Relaxed crystal structures

Hf2Ni7 (C2/m), relaxed in PBE:
{"group": "C2/m", "cell": {"a": 4.671, "b": 8.208, "c": 6.279, "beta": 106.21}, "sites": [["Hf", "4i", 0.1067, 0, 0.7713], ["Ni", "2d", 0, 0.5, 0.5], ["Ni", "4f", 0.25, 0.25, 0.5], ["Ni", "8j", 0.1288, 0.3354, 0.8446]]}

Hf2VW3 (R-3m), relaxed in PBE:
{"group": "R-3m", "cell": {"a": 5.35, "c": 12.966}, "sites": [["Hf", "6c", 0, 0, 0.3749], ["V", "3a", 0, 0, 0], ["W", "9d", 0.5, 0, 0.5]]}

HfTaMo2 (Fm-3m), relaxed in PBE:
{"group": "Fm-3m", "cell": {"a": 6.546}, "sites": [["Hf", "4a", 0, 0, 0], ["Ta", "4b", 0.5, 0.5, 0.5], ["Mo", "8c", 0.25, 0.25, 0.25]]}

HfCr2 (Fd-3m), relaxed in PBE:
{"group": "Fd-3m", "origin": 2, "cell": {"a": 7.093}, "sites": [["Hf", "8a", 0.125, 0.125, 0.125], ["Cr", "16d", 0.5, 0.5, 0.5]]}

Hf2VMo3 (R-3m), relaxed in PBE:
{"group": "R-3m", "cell": {"a": 5.311, "c": 12.99}, "sites": [["Hf", "6c", 0, 0, 0.3749], ["V", "3a", 0, 0, 0], ["Mo", "9d", 0.5, 0, 0.5]]}

HfTaMo4 (F-43m), relaxed in PBE:
{"group": "F-43m", "cell": {"a": 7.506}, "sites": [["Hf", "4a", 0, 0, 0], ["Ta", "4c", 0.25, 0.25, 0.25], ["Mo", "16e", 0.6248, 0.6248, 0.6248]]}

Hf2Cr3Fe (R-3m), relaxed in PBE:
{"group": "R-3m", "cell": {"a": 4.93, "c": 12.458}, "sites": [["Hf", "6c", 0, 0, 0.3747], ["Fe", "3a", 0, 0, 0], ["Cr", "9d", 0.5, 0, 0.5]]}

Hf2Cr3Fe (R-3m), no spin, relaxed in PBE:
{"group": "R-3m", "cell": {"a": 4.921, "c": 12.474}, "sites": [["Hf", "6c", 0, 0, 0.3746], ["Fe", "3a", 0, 0, 0], ["Cr", "9d", 0.5, 0, 0.5]]}

HfTiMo4 (F-43m), relaxed in PBE:
{"group": "F-43m", "cell": {"a": 7.498}, "sites": [["Hf", "4a", 0, 0, 0], ["Ti", "4c", 0.25, 0.25, 0.25], ["Mo", "16e", 0.6249, 0.6249, 0.6249]]}

HfVW (Imma), relaxed in PBE:
{"group": "Imma", "cell": {"a": 5.281, "b": 5.298, "c": 7.429}, "sites": [["Hf", "4e", 0, 0.25, 0.3752], ["W", "4a", 0, 0, 0], ["V", "4d", 0.25, 0.25, 0.75]]}

Hf4Ta2V7Mo5 (C2/m), relaxed in PBE:
{"group": "I2/m", "cell": {"a": 15.589, "b": 5.231, "c": 7.344, "beta": 90.38}, "sites": [["Hf", "4i", 0.0827, 0, 0.3716], ["Ta", "4i", 0.4188, 0, 0.3783], ["Hf", "4i", 0.7489, 0, 0.3767], ["V", "2a", 0, 0, 0], ["Mo", "4i", 0.1642, 0, 0.0007], ["Mo", "4i", 0.3338, 0, 0.0017], ["Mo", "2d", 0.5, 0, 0], ["V", "8j", 0.0814, 0.2518, 0.7563], ["V", "4e", 0.25, 0.25, 0.25]]}

HfMo2 (P63/mmc), relaxed in PBE:
{"group": "P6_3/mmc", "cell": {"a": 5.393, "c": 8.641}, "sites": [["Hf", "4f", "1/3", "2/3", 0.0602], ["Mo", "2a", 0, 0, 0], ["Mo", "6h", 0.8303, 0.6606, 0.25]]}

HfMn2 (P63/mmc), relaxed in PBE:
{"group": "P6_3/mmc", "cell": {"a": 4.896, "c": 8.152}, "sites": [["Hf", "4f", "1/3", "2/3", 0.0637], ["Mn", "2a", 0, 0, 0], ["Mn", "6h", 0.8294, 0.6588, 0.25]]}
